Relaxed structures from a DFT study of a regular Si-Si bond near the interface of Si4O5N2 on Si(001)

They can include metastable forms and reference structures, such as a clean host or a free molecule. Learned potentials proposed many of the starting structures, and made any amorphous part.

A reaction's end (H8N22O54Si154), relaxed in r2SCAN:
238
Lattice="11.5491 0 0 0 11.5491 0 -0.5436 -0.5228 28.8671" pbc="T T T"
O 10.911 7.297 0.157
O 0.402 11.336 0.289
O 3.308 11.313 0.323
Si 9.3 3.847 0.54
Si 10.308 11.412 0.497
Si 2.216 3.551 0.628
O 5.127 6.035 0.593
Si 4.558 7.55 0.646
Si 4.952 11.259 0.623
Si 5.223 3.312 0.807
Si 9.467 7.451 0.998
Si 2.26 7.594 1.011
Si 1.849 11.345 1.115
H 7.538 3.184 1.722
H 7.28 3.904 1.739
Si 9.573 1.771 1.815
O 5.552 8.08 1.826
Si 1.784 5.521 2.002
Si 9.55 9.578 1.961
Si 5.503 1.466 2.128
Si 5.437 5.268 2.051
Si 1.843 1.827 2.216
Si 9.361 5.521 2.22
Si 5.537 9.667 2.29
Si 1.815 9.423 2.382
Si 7.596 1.649 3.309
Si 11.364 1.853 3.407
Si 7.38 5.621 3.438
Si 11.393 5.553 3.413
Si 7.617 9.636 3.399
Si 3.619 5.566 3.513
Si 11.335 9.452 3.515
Si 3.704 1.724 3.614
Si 3.688 9.564 3.739
Si 7.497 3.632 4.735
Si 7.496 7.609 4.729
Si 11.351 7.491 4.808
Si 11.366 11.444 4.785
Si 3.696 3.682 4.91
Si 11.377 3.7 4.852
Si 3.69 7.516 4.881
Si 7.587 11.437 4.861
Si 3.644 11.45 5.045
Si 9.412 7.527 6.146
Si 1.743 3.68 6.233
Si 5.643 3.667 6.214
Si 9.414 3.695 6.162
Si 1.727 7.532 6.19
Si 5.631 7.552 6.196
Si 5.649 11.414 6.236
Si 9.491 11.43 6.211
Si 1.671 11.433 6.253
Si 9.42 5.622 7.544
Si 1.707 9.474 7.538
Si 9.453 9.469 7.525
Si 1.722 1.78 7.612
Si 5.623 1.763 7.596
Si 9.455 1.79 7.575
Si 1.743 5.624 7.578
Si 5.645 5.619 7.556
Si 5.607 9.474 7.566
Si 3.677 1.752 8.924
Si 7.535 1.757 8.946
Si 3.695 5.629 8.918
Si 11.355 5.627 8.93
Si 3.641 9.491 8.881
Si 7.537 9.486 8.914
Si 11.362 9.481 8.916
Si 11.365 1.778 8.962
Si 7.532 5.626 8.951
Si -0.175 -0.162 10.317
Si 3.656 -0.169 10.288
Si 7.523 -0.162 10.323
Si -0.174 3.693 10.299
Si 3.683 3.675 10.264
Si 7.521 3.68 10.28
Si -0.17 7.581 10.279
Si 3.658 7.591 10.26
Si 7.531 7.579 10.284
Si 9.436 3.644 11.621
Si 1.771 3.657 11.641
Si 5.596 3.685 11.633
Si 9.463 7.605 11.632
Si 5.582 7.659 11.613
Si 1.762 -0.171 11.693
Si 5.563 -0.161 11.665
Si 9.455 -0.155 11.686
Si 1.748 7.556 11.663
Si 9.48 5.613 12.846
Si 5.536 5.695 12.852
Si 5.561 1.758 13.021
Si 1.755 5.585 12.97
Si 1.745 1.755 13.065
Si 9.442 1.76 13.06
Si 1.803 9.461 13.084
Si 5.614 9.523 13.114
Si 9.448 9.494 13.078
Si 7.515 5.776 14.046
Si -0.215 5.437 14.254
Si 3.694 5.673 14.315
Si -0.185 1.709 14.446
Si 7.479 1.725 14.386
Si 3.673 1.812 14.443
Si -0.153 9.42 14.402
Si 3.712 9.46 14.532
Si 7.555 9.625 14.518
Si 7.326 3.86 15.29
Si -0.127 7.364 15.531
Si 7.527 7.55 15.595
Si -0.185 -0.238 15.814
Si 3.734 -0.101 15.823
Si -0.266 3.613 15.841
Si 3.61 3.808 15.754
Si 3.731 7.474 15.879
Si 7.62 -0.014 16.061
Si 9.066 3.859 16.752
Si 5.621 4.446 16.805
Si 9.485 7.085 16.778
Si 1.681 6.882 16.935
Si 1.745 0.172 17.032
H 1.729 1.671 17.046
Si 5.777 6.799 16.952
Si 1.7 4.373 17.071
Si 5.58 -0.043 17.317
N 9.284 5.429 17.414
Si 9.68 -0.04 17.48
O 8.302 2.76 17.783
O 1.365 7.849 18.235
O 5.362 10.109 18.217
N 5.65 1.343 18.435
O 6.041 3.954 18.353
N 9.772 7.633 18.418
O 10.242 1.12 18.532
O 6.279 6.973 18.511
O 9.471 10.235 18.466
Si 6.901 2.599 18.612
O 1.979 3.709 18.556
Si 9.699 6.005 18.95
Si 1.842 -0.056 19.369
Si 9.383 8.935 19.426
O 11.131 5.439 19.459
N 3.558 -0.106 19.62
O 3.411 8.665 19.569
Si 4.426 9.937 19.559
Si 1.802 8.374 19.694
Si 4.539 1.318 19.797
Si 7.133 7.058 19.889
Si 10.864 1.324 20.037
N 1.043 1.486 19.958
Si 1.921 3.036 20.035
N 7.795 8.662 20.016
O 7.404 2.319 20.115
N 8.482 5.92 20.125
N 1.181 9.99 20.065
N 3.483 2.523 20.574
O 1.353 7.099 20.683
O 7.557 -0.303 20.804
Si 0.442 5.698 20.819
O 10.365 9.025 20.769
O 5.409 9.702 20.82
O 10.594 -0.005 20.908
O 10.144 2.505 20.893
H 6.14 6.829 20.939
O 1.323 4.292 20.978
Si 7.015 9.743 21.072
Si 7.048 1.182 21.239
Si -0.112 10.197 21.186
N 5.368 1.155 21.349
Si 9.01 5.645 21.733
N 10.745 5.869 22.028
H 2.899 0.523 22.09
Si 3.879 1.611 22.077
O 8.619 4.156 22.228
Si 9.252 2.673 22.263
O 7.999 1.648 22.46
O 8.097 6.697 22.559
O 7.324 9.277 22.606
O 0.523 10.387 22.677
Si 7.231 7.822 23.32
O 5.642 7.441 23.362
O 3.95 2.051 23.646
O 10.179 2.451 23.559
H 1.262 4.74 23.728
Si 10.96 6.169 23.715
O 10.798 7.754 24.064
Si 0.999 10.904 24.167
H 7.075 4.394 24.32
N 0.865 5.473 24.302
O 3.225 8.107 24.326
O 2.509 -0.06 24.363
O 9.65 5.54 24.458
O 0.054 0.571 24.646
Si 4.704 7.526 24.679
Si 3.58 1.041 24.91
Si 10.476 1.681 24.945
N 7.836 7.755 24.922
N 0.873 9.495 25.125
N 7.107 4.966 25.152
Si 8.386 6.091 25.314
Si 10.901 8.762 25.339
O 4.908 0.262 25.412
O 4.596 6.039 25.36
O 9.786 9.924 25.427
Si 2.196 8.517 25.535
O 9.196 0.929 25.595
N 5.375 8.626 25.819
O 10.964 2.806 25.985
Si 1.357 5.562 25.957
Si 7.057 8.836 26.035
N 7.269 10.557 26.022
O 3.03 1.955 26.126
Si 5.731 5.157 26.149
O 1.817 7.09 26.21
Si 8.896 11.023 26.24
O 2.486 4.48 26.382
Si 5.924 -0.082 26.648
O 2.957 9.398 26.644
O 10.877 7.92 26.714
N 5.1 3.68 26.764
N 8.87 6.155 26.941
Si 3.409 3.293 26.997
N 0.016 5.269 27.003
Si 4.447 9.11 27.168
O 6.469 1.299 27.292
Si -0.372 3.63 27.35
O 6.289 6.038 27.408
Si 10.46 6.516 27.421
O 7.452 8.383 27.552
O 9.227 11.019 27.832
Si 6.11 2.778 27.886
Si 7.624 6.796 27.943
N 5.098 10.541 27.88
O 0.774 2.829 28.15
O 4.361 7.893 28.21
O 7.524 3.442 28.312
O 9.976 3.63 28.4
H 1.201 7.326 28.523
N 3.217 2.984 28.715

A reaction's end (H8N22O54Si154), relaxed in r2SCAN:
238
Lattice="11.5491 0 0 0 11.5491 0 -0.5436 -0.5228 28.8671" pbc="T T T"
H 6.302 3.167 0.078
O 10.893 7.306 0.158
O 0.407 11.343 0.266
O 3.313 11.326 0.304
Si 10.311 11.425 0.497
Si 2.214 3.562 0.642
Si 9.103 3.819 0.575
O 5.216 6.026 0.611
Si 4.953 11.254 0.6
Si 4.587 7.524 0.653
Si 5.109 3.351 1.022
Si 9.457 7.437 1.017
Si 2.284 7.578 1.006
Si 1.85 11.348 1.096
H 7.705 3.635 1.292
Si 9.617 1.805 1.801
O 5.559 8.084 1.835
Si 9.555 9.583 1.949
Si 1.805 5.525 2.022
Si 5.546 1.432 2.136
Si 5.514 5.327 2.115
Si 1.857 1.823 2.215
Si 9.41 5.493 2.214
Si 5.549 9.675 2.286
Si 1.826 9.423 2.364
Si 7.649 1.714 3.255
Si 11.382 1.846 3.408
Si 7.457 5.631 3.45
Si 11.415 5.575 3.426
Si 7.633 9.663 3.396
Si 3.647 5.592 3.525
Si 11.345 9.456 3.505
Si 3.723 1.731 3.609
Si 3.694 9.58 3.728
Si 7.52 3.648 4.727
Si 7.516 7.629 4.726
Si 7.601 -0.055 4.827
Si 11.4 3.705 4.845
Si 11.375 7.506 4.815
Si 11.39 11.446 4.783
Si 3.721 3.694 4.908
Si 3.704 7.54 4.89
Si 3.661 -0.09 5.045
Si 9.43 7.545 6.146
Si 9.501 -0.104 6.193
Si 1.762 3.689 6.229
Si 5.667 3.676 6.21
Si 9.438 3.704 6.157
Si 1.744 7.552 6.2
Si 5.653 7.569 6.194
Si 5.675 11.431 6.223
Si 1.688 -0.108 6.255
Si 9.435 5.633 7.538
Si 1.728 9.488 7.548
Si 9.466 9.489 7.518
Si 1.74 1.79 7.611
Si 5.638 1.774 7.593
Si 9.472 1.798 7.569
Si 1.761 5.634 7.576
Si 5.661 5.631 7.55
Si 5.627 9.492 7.56
Si 3.693 1.761 8.923
Si 7.551 1.766 8.942
Si 3.712 5.639 8.917
Si 7.548 5.636 8.947
Si 11.369 5.637 8.925
Si 3.664 9.505 8.884
Si 7.553 9.499 8.912
Si 11.374 9.497 8.913
Si -0.169 1.788 8.959
Si 3.671 -0.157 10.29
Si 7.536 -0.15 10.323
Si -0.161 -0.15 10.318
Si -0.162 3.703 10.296
Si 3.696 3.685 10.264
Si 7.533 3.689 10.277
Si -0.159 7.593 10.274
Si 3.674 7.601 10.259
Si 7.544 7.589 10.28
Si 1.782 3.666 11.639
Si 5.609 3.692 11.633
Si 9.448 3.652 11.62
Si 9.475 7.614 11.63
Si 5.596 7.666 11.614
Si 1.775 -0.161 11.693
Si 5.577 -0.151 11.667
Si 9.467 -0.145 11.687
Si 1.76 7.566 11.659
Si 9.491 5.622 12.845
Si 5.546 5.702 12.853
Si 5.571 1.766 13.023
Si 1.765 5.594 12.967
Si 1.756 1.764 13.065
Si 9.452 1.769 13.061
Si 1.812 9.471 13.084
Si 5.624 9.531 13.115
Si 9.459 9.502 13.078
Si 7.526 5.78 14.046
Si -0.205 5.446 14.254
Si 3.701 5.68 14.315
Si -0.175 1.717 14.446
Si 7.488 1.731 14.387
Si 3.681 1.819 14.445
Si -0.144 9.428 14.405
Si 3.721 9.467 14.533
Si 7.565 9.632 14.518
Si 7.333 3.865 15.291
Si -0.119 7.371 15.533
Si 7.534 7.555 15.593
Si -0.18 -0.228 15.817
Si 3.738 -0.095 15.827
Si -0.259 3.62 15.841
Si 3.615 3.815 15.755
Si 3.736 7.481 15.88
Si 7.625 -0.008 16.065
Si 9.071 3.862 16.753
Si 5.627 4.45 16.806
Si 9.491 7.089 16.776
Si 5.782 6.803 16.947
Si 1.686 6.887 16.941
Si 1.75 0.173 17.04
H 1.736 1.672 17.062
Si 1.706 4.378 17.075
Si 5.583 -0.039 17.322
N 9.291 5.433 17.413
Si 9.683 -0.031 17.485
O 8.306 2.767 17.79
O 1.367 7.85 18.244
O 5.362 10.113 18.222
N 5.653 1.346 18.443
O 6.043 3.958 18.355
N 9.775 7.637 18.417
O 10.24 1.129 18.542
O 6.282 6.977 18.507
O 9.477 10.24 18.468
Si 6.904 2.604 18.617
O 1.981 3.709 18.56
Si 9.703 6.009 18.948
Si 1.841 -0.057 19.378
Si 9.384 8.938 19.423
O 11.133 5.442 19.462
N 3.559 -0.104 19.629
O 3.411 8.668 19.579
Si 4.426 9.939 19.564
Si 1.802 8.374 19.705
Si 4.541 1.32 19.803
Si 7.135 7.061 19.884
Si 10.863 1.326 20.047
N 1.041 1.485 19.967
Si 1.919 3.036 20.038
N 7.795 8.665 20.012
O 7.407 2.322 20.122
N 8.483 5.921 20.122
N 1.182 9.99 20.083
N 3.481 2.523 20.581
O 1.351 7.098 20.693
O 7.556 -0.3 20.808
Si 0.441 5.696 20.824
O 10.361 9.021 20.77
O 5.411 9.704 20.825
O 10.587 -0.008 20.907
O 10.152 2.501 20.921
H 6.141 6.831 20.932
O 1.321 4.291 20.983
Si 7.017 9.745 21.071
Si 7.049 1.185 21.245
Si -0.122 10.195 21.193
N 5.368 1.163 21.36
Si 9.006 5.638 21.728
N 10.741 5.855 22.033
H 2.906 0.51 22.096
Si 3.874 1.61 22.081
O 8.609 4.152 22.228
Si 9.25 2.673 22.285
O 7.998 1.645 22.47
O 8.085 6.687 22.553
O 7.329 9.273 22.604
O 0.484 10.386 22.695
O 5.626 7.453 23.341
Si 7.223 7.816 23.308
O 10.159 2.464 23.598
O 3.92 2.053 23.654
Si 10.95 6.136 23.724
H 1.212 4.661 23.757
O 10.801 7.723 24.074
Si 0.951 10.9 24.187
H 7.023 4.449 24.255
N 0.838 5.414 24.321
O 3.193 8.118 24.31
O 2.457 -0.051 24.365
O 9.629 5.518 24.455
Si 4.674 7.542 24.646
O 0.011 0.565 24.682
Si 3.549 1.024 24.901
N 7.821 7.731 24.912
Si 10.43 1.677 24.985
N 7.078 4.961 25.125
N 0.849 9.484 25.138
O 4.87 0.196 25.345
O 4.554 6.047 25.317
Si 8.373 6.074 25.313
Si 10.884 8.738 25.345
O 9.767 9.899 25.425
Si 2.164 8.491 25.534
O 9.137 0.902 25.581
N 5.355 8.61 25.807
Si 1.32 5.518 25.979
Si 7.042 8.799 26.027
N 7.254 10.513 25.991
O 10.88 2.773 26.069
Si 5.7 5.198 26.104
O 3.056 1.92 26.16
O 1.785 7.055 26.187
Si 8.875 10.994 26.238
O 2.48 4.462 26.412
Si 5.887 -0.155 26.571
N 5.084 3.688 26.698
O 10.859 7.897 26.718
O 2.933 9.348 26.658
N 8.847 6.138 26.94
Si 3.402 3.273 27.015
N -0.019 5.237 27.03
O 6.431 1.258 27.152
Si 4.431 9.077 27.164
Si -0.45 3.607 27.439
O 6.263 6.044 27.373
Si 10.437 6.496 27.43
Si 6.291 2.803 27.51
O 7.433 8.365 27.547
N 5.082 10.524 27.848
O 9.205 11.001 27.83
O 7.662 3.444 27.948
Si 7.606 6.779 27.95
O 0.802 2.852 28.147
O 4.38 7.869 28.214
O 9.963 3.596 28.546
H 1.223 7.293 28.516
N 3.263 2.991 28.745

A reaction's end (H8N22O54Si154), relaxed in r2SCAN:
238
Lattice="11.5491 0 0 0 11.5491 0 -0.5436 -0.5228 28.8671" pbc="T T T"
H 4.883 1.268 0.006
N 3.812 3.51 0.004
H 6.157 2.7 0.183
O 10.911 7.276 0.169
Si 4.705 11.371 0.15
O 0.264 11.464 0.28
Si 10.175 11.435 0.494
Si 9.306 3.814 0.618
Si 2.203 3.583 0.716
Si 4.64 7.665 0.656
O 5.29 6.174 0.751
Si 9.457 7.473 0.992
Si 2.32 7.632 1.016
Si 1.75 11.374 1.007
Si 5.062 3.209 1.218
O 5.588 8.521 1.64
Si 9.493 1.802 1.882
Si 1.791 5.582 2.03
Si 9.495 9.613 1.96
Si 5.497 5.311 2.147
Si 5.444 10.164 2.092
Si 1.852 1.821 2.244
Si 9.344 5.55 2.227
Si 1.768 9.487 2.329
Si 5.511 1.359 2.546
Si 7.515 9.816 3.308
Si 11.349 1.89 3.417
Si 11.384 5.611 3.423
Si 7.602 1.892 3.454
Si 3.618 5.652 3.549
Si 7.41 5.695 3.499
Si 11.303 9.515 3.495
Si 3.674 9.751 3.626
Si 3.624 1.877 3.783
Si 7.463 7.767 4.675
Si 11.34 -0.058 4.799
Si 11.331 7.565 4.802
Si 3.695 7.684 4.81
Si 7.588 0.005 4.864
Si 7.525 3.786 4.867
Si 11.367 3.758 4.864
Si 3.636 3.831 5.02
Si 3.588 -0.028 5.091
Si 9.379 7.627 6.126
Si 5.633 -0.056 6.23
Si 9.473 -0.053 6.232
Si 9.445 3.796 6.236
Si 1.73 7.628 6.157
Si 5.615 7.65 6.167
Si 1.627 -0.06 6.292
Si 1.691 3.784 6.303
Si 5.618 3.761 6.268
Si 9.441 9.538 7.541
Si 1.698 1.848 7.636
Si 5.606 1.829 7.61
Si 9.453 1.856 7.6
Si 1.717 5.742 7.599
Si 5.624 5.727 7.566
Si 9.42 5.738 7.569
Si 1.683 9.53 7.56
Si 5.598 9.552 7.563
Si 3.661 1.811 8.935
Si 3.677 5.709 8.93
Si 7.522 9.547 8.922
Si 11.345 9.536 8.94
Si 3.632 9.551 8.884
Si 7.522 1.818 8.956
Si 11.353 1.841 8.993
Si 7.518 5.705 8.957
Si 11.343 5.738 8.962
Si -0.182 -0.106 10.337
Si 3.647 -0.114 10.294
Si 7.514 -0.105 10.331
Si 3.671 3.74 10.266
Si 7.508 3.746 10.279
Si -0.185 3.772 10.305
Si 7.521 7.644 10.299
Si -0.183 7.659 10.328
Si 3.648 7.658 10.277
Si 1.763 3.712 11.646
Si 5.586 3.736 11.635
Si 9.424 3.699 11.623
Si 5.574 7.709 11.627
Si 1.76 -0.126 11.704
Si 5.555 -0.116 11.672
Si 9.444 -0.11 11.697
Si 1.746 7.613 11.688
Si 9.444 7.658 11.659
Si 5.53 5.74 12.861
Si 9.468 5.658 12.859
Si 5.557 1.803 13.021
Si 1.754 5.631 12.983
Si 1.743 1.801 13.067
Si 9.436 1.808 13.062
Si 1.805 9.511 13.103
Si 9.438 9.542 13.096
Si 5.609 9.568 13.125
Si 7.505 5.804 14.061
Si -0.221 5.468 14.257
Si 3.694 5.705 14.328
Si -0.188 1.736 14.445
Si 3.672 1.845 14.445
Si 7.474 1.757 14.388
Si -0.155 9.454 14.408
Si 3.713 9.491 14.548
Si 7.547 9.657 14.531
Si 7.319 3.884 15.303
Si -0.125 7.395 15.529
Si 7.521 7.578 15.606
Si -0.188 -0.211 15.821
Si 3.738 -0.069 15.828
Si -0.265 3.634 15.837
Si 3.615 3.832 15.76
Si 3.734 7.5 15.895
Si 7.619 0.013 16.065
Si 9.069 3.872 16.75
Si 5.623 4.453 16.831
Si 9.488 7.108 16.77
Si 1.679 6.891 16.932
Si 1.748 0.19 17.033
Si 5.78 6.807 16.962
H 1.725 1.687 17.064
Si 1.701 4.384 17.067
Si 5.584 -0.03 17.321
N 9.312 5.446 17.393
Si 9.675 -0.032 17.487
O 8.313 2.783 17.801
O 1.35 7.837 18.242
O 5.373 10.112 18.211
O 6.047 3.951 18.377
N 9.785 7.642 18.415
O 10.242 1.126 18.539
N 5.661 1.343 18.453
O 1.984 3.704 18.547
O 6.297 6.967 18.517
O 9.454 10.243 18.476
Si 6.916 2.597 18.631
Si 9.738 6.008 18.927
Si 1.856 -0.064 19.364
O 11.17 5.445 19.444
Si 9.386 8.934 19.428
O 3.416 8.656 19.543
Si 4.433 9.925 19.547
N 3.571 -0.115 19.627
Si 1.81 8.365 19.691
Si 4.552 1.309 19.812
Si 7.167 7.021 19.885
Si 10.878 1.313 20.038
N 1.055 1.475 19.956
Si 1.933 3.025 20.022
N 7.808 8.633 20.032
O 7.428 2.274 20.127
N 8.521 5.879 20.097
N 1.194 9.981 20.058
N 3.49 2.514 20.573
O 1.372 7.091 20.692
Si 0.474 5.681 20.812
O 10.377 9.012 20.766
O 5.403 9.669 20.814
O 7.546 -0.348 20.861
O 10.598 -0.022 20.895
O 10.175 2.482 20.921
H 6.182 6.765 20.934
O 1.353 4.279 20.971
Si 7.003 9.693 21.091
Si -0.102 10.186 21.173
Si 7.053 1.153 21.263
N 5.37 1.162 21.378
Si 9.055 5.576 21.695
N 10.781 5.791 22.028
H 2.915 0.505 22.096
Si 3.866 1.619 22.083
O 8.633 4.107 22.219
Si 9.273 2.63 22.285
O 8.016 1.611 22.48
O 8.165 6.637 22.515
O 7.268 9.177 22.62
O 0.534 10.383 22.66
O 5.678 7.201 23.281
Si 7.242 7.695 23.276
O 3.852 2.1 23.649
O 10.19 2.41 23.594
H 1.304 4.617 23.725
Si 10.977 6.029 23.73
O 10.814 7.609 24.104
O 3.224 7.878 24.208
Si 0.996 10.85 24.165
H 7.072 4.296 24.347
N 0.864 5.298 24.329
O 2.485 -0.066 24.381
O 9.658 5.398 24.458
Si 4.713 7.32 24.572
O 0.032 0.487 24.679
Si 3.563 1.04 24.896
N 7.866 7.618 24.871
Si 10.469 1.611 24.971
N 0.889 9.386 25.042
O 4.953 0.271 25.217
N 7.142 4.817 25.212
O 4.613 5.861 25.325
Si 8.412 5.976 25.319
Si 10.924 8.668 25.335
Si 2.2 8.365 25.402
O 9.818 9.839 25.445
O 9.174 0.849 25.576
N 5.402 8.447 25.659
Si 7.065 8.717 25.933
N 7.276 10.436 25.862
Si 1.368 5.441 25.979
O 10.959 2.698 26.054
O 3.11 1.871 26.222
Si 5.756 5.068 26.183
O 1.811 6.981 26.152
Si 8.876 10.933 26.204
Si 5.924 -0.204 26.436
O 2.994 9.273 26.448
O 2.515 4.394 26.477
O 10.914 7.864 26.734
N 5.128 3.598 26.875
N 8.89 6.098 26.945
N 0.014 5.196 27.023
Si 4.463 8.931 26.985
O 6.53 1.169 27.117
Si 3.428 3.211 27.125
Si -0.371 3.561 27.396
O 6.311 5.967 27.415
Si 10.478 6.466 27.438
O 7.43 8.328 27.472
N 5.069 10.394 27.593
Si 6.242 2.624 27.724
O 9.089 10.973 27.819
Si 7.636 6.766 27.929
O 4.305 7.734 28.038
O 0.83 2.83 28.192
O 7.491 3.341 28.409
O 9.97 3.543 28.442
H 1.258 7.302 28.515
O 2.5 10.739 28.858

A reaction's end (H8N22O54Si154), relaxed in r2SCAN:
238
Lattice="11.5491 0 0 0 11.5491 0 -0.5436 -0.5228 28.8671" pbc="T T T"
O 10.913 7.295 0.162
O 0.381 11.311 0.36
O 3.307 11.297 0.352
Si 10.288 11.405 0.521
Si 9.302 3.839 0.559
O 5.148 6.023 0.591
Si 4.952 11.247 0.637
Si 2.199 3.566 0.664
Si 4.575 7.536 0.653
Si 5.191 3.281 0.827
Si 9.47 7.445 1.006
Si 2.276 7.589 1.02
Si 1.847 11.338 1.148
Si 9.559 1.788 1.813
O 5.562 8.068 1.837
Si 5.473 5.234 2.035
Si 1.799 5.529 2.031
Si 9.545 9.57 1.974
Si 5.485 1.457 2.139
Si 1.84 1.827 2.234
Si 9.387 5.509 2.223
Si 5.542 9.656 2.294
Si 1.822 9.411 2.401
Si 7.583 1.719 3.266
Si 11.353 1.856 3.412
Si 7.396 5.597 3.412
Si 11.406 5.556 3.431
Si 7.617 9.643 3.404
Si 3.655 5.559 3.511
Si 11.336 9.448 3.522
Si 3.698 1.721 3.635
Si 3.698 9.557 3.75
Si 7.497 3.646 4.737
Si 7.5 7.598 4.71
Si 7.583 -0.069 4.823
Si 11.354 7.493 4.82
Si 11.363 11.445 4.785
Si 3.7 3.683 4.919
Si 11.379 3.699 4.862
Si 3.703 7.507 4.884
Si 3.643 11.444 5.055
Si 9.407 7.526 6.143
Si 9.478 -0.109 6.196
Si 1.746 3.68 6.239
Si 5.645 3.669 6.22
Si 9.415 3.697 6.166
Si 1.736 7.529 6.191
Si 5.644 7.548 6.192
Si 5.659 11.424 6.226
Si 1.668 11.432 6.255
Si 9.419 5.624 7.546
Si 1.709 9.472 7.538
Si 9.444 9.475 7.513
Si 1.724 1.778 7.615
Si 5.627 1.764 7.598
Si 9.455 1.79 7.574
Si 1.745 5.625 7.582
Si 5.65 5.621 7.559
Si 5.619 9.478 7.555
Si 3.68 1.752 8.924
Si 7.537 1.758 8.947
Si 3.698 5.63 8.92
Si 11.354 5.629 8.93
Si 3.649 9.494 8.872
Si 7.539 9.488 8.913
Si 11.357 9.483 8.906
Si 11.365 1.778 8.961
Si 7.534 5.627 8.955
Si -0.174 -0.163 10.314
Si 3.66 -0.17 10.286
Si 7.525 -0.161 10.323
Si -0.174 3.694 10.298
Si 3.685 3.675 10.264
Si 7.522 3.679 10.281
Si -0.174 7.585 10.275
Si 3.66 7.595 10.257
Si 7.532 7.581 10.284
Si 9.437 3.643 11.621
Si 1.771 3.658 11.639
Si 5.598 3.684 11.633
Si 9.463 7.607 11.632
Si 5.583 7.66 11.612
Si 1.764 -0.171 11.689
Si 5.565 -0.161 11.665
Si 9.457 -0.155 11.686
Si 1.748 7.56 11.658
Si 9.48 5.614 12.845
Si 5.537 5.695 12.85
Si 5.563 1.758 13.02
Si 1.756 5.587 12.965
Si 1.746 1.755 13.062
Si 9.443 1.76 13.059
Si 1.803 9.463 13.083
Si 5.615 9.524 13.114
Si 9.449 9.495 13.079
Si 7.515 5.776 14.045
Si -0.214 5.438 14.251
Si 3.694 5.673 14.312
Si -0.184 1.709 14.444
Si 7.48 1.725 14.385
Si 3.674 1.812 14.44
Si -0.152 9.421 14.404
Si 3.712 9.46 14.53
Si 7.556 9.626 14.519
Si 7.327 3.86 15.289
Si -0.126 7.363 15.529
Si 7.528 7.549 15.593
Si -0.186 -0.234 15.816
Si 3.736 -0.1 15.82
Si -0.265 3.613 15.838
Si 3.611 3.807 15.751
Si 3.733 7.474 15.875
Si 7.621 -0.014 16.062
Si 9.066 3.858 16.751
Si 5.622 4.446 16.804
Si 9.486 7.083 16.776
Si 1.683 6.877 16.928
Si 1.747 0.179 17.027
H 1.731 1.677 17.039
Si 5.777 6.799 16.951
Si 1.702 4.37 17.069
Si 5.58 -0.042 17.316
N 9.284 5.428 17.414
Si 9.68 -0.037 17.485
O 8.303 2.759 17.783
O 1.369 7.84 18.23
O 5.362 10.109 18.215
N 5.65 1.343 18.434
O 6.041 3.954 18.352
N 9.771 7.633 18.415
O 10.237 1.116 18.547
O 6.276 6.976 18.51
O 9.471 10.234 18.466
Si 6.901 2.599 18.611
O 1.979 3.709 18.555
Si 9.696 6.006 18.949
Si 1.841 -0.055 19.361
Si 9.383 8.934 19.424
O 11.127 5.438 19.462
N 3.557 -0.106 19.619
O 3.413 8.663 19.567
Si 4.425 9.937 19.557
Si 1.804 8.371 19.687
Si 4.538 1.318 19.797
Si 7.13 7.062 19.889
N 1.042 1.485 19.958
Si 1.919 3.037 20.035
N 7.795 8.664 20.017
N 1.18 9.987 20.044
Si 10.864 1.319 20.05
O 7.404 2.319 20.115
N 8.479 5.925 20.125
N 3.482 2.523 20.575
O 1.351 7.1 20.68
O 7.559 -0.302 20.806
Si 0.439 5.699 20.82
O 10.369 9.019 20.764
O 5.409 9.704 20.819
O 10.606 -0.011 20.925
O 10.144 2.499 20.909
H 6.137 6.834 20.939
O 1.32 4.292 20.978
Si 7.014 9.745 21.072
Si 7.047 1.183 21.239
Si -0.101 10.185 21.178
N 5.367 1.155 21.348
Si 9.006 5.65 21.732
N 10.742 5.87 22.031
H 2.899 0.523 22.093
Si 3.879 1.611 22.077
O 8.606 4.162 22.22
Si 9.241 2.682 22.27
O 7.993 1.651 22.463
O 8.095 6.703 22.562
O 7.318 9.279 22.608
O 0.564 10.343 22.658
Si 7.229 7.826 23.324
O 5.64 7.44 23.372
O 3.954 2.051 23.646
O 10.15 2.488 23.581
H 1.236 4.719 23.744
Si 10.955 6.168 23.72
O 10.797 7.754 24.071
Si 1.008 10.894 24.145
H 7.069 4.393 24.338
N 0.858 5.469 24.308
O 3.227 8.105 24.338
O 2.51 -0.053 24.374
O 0.03 0.561 24.542
O 9.641 5.543 24.462
Si 4.707 7.526 24.692
Si 3.583 1.05 24.917
Si 10.492 1.679 24.933
N 7.833 7.761 24.926
N 0.875 9.497 25.125
N 7.105 4.964 25.171
Si 8.38 6.097 25.321
Si 10.903 8.765 25.343
O 4.911 0.278 25.43
O 4.597 6.041 25.378
O 9.788 9.927 25.436
Si 2.193 8.513 25.542
O 9.225 0.936 25.621
N 5.377 8.634 25.827
O 11.051 2.775 25.972
Si 1.344 5.559 25.964
Si 7.059 8.845 26.042
N 7.275 10.568 26.034
O 3.038 1.978 26.124
Si 5.731 5.159 26.171
O 1.803 7.089 26.213
Si 8.906 11.028 26.255
O 2.475 4.488 26.403
Si 5.931 -0.07 26.662
O 10.879 7.924 26.721
O 2.954 9.388 26.658
N 5.097 3.688 26.799
N 8.865 6.166 26.946
Si 3.404 3.305 27.017
N -0.003 5.262 27.003
H 1.127 -0.138 27.06
H 1.151 0.602 27.1
Si 4.449 9.113 27.178
O 6.491 1.311 27.305
Si -0.395 3.62 27.34
O 6.29 6.049 27.42
Si 10.455 6.52 27.424
O 7.453 8.393 27.56
O 9.236 11.01 27.847
Si 6.075 2.764 27.932
N 5.096 10.549 27.889
Si 7.624 6.806 27.953
O 0.715 2.854 28.218
O 4.37 7.897 28.223
O 9.868 3.578 28.283
O 7.42 3.463 28.494
H 1.207 7.314 28.535
N 3.187 2.99 28.73
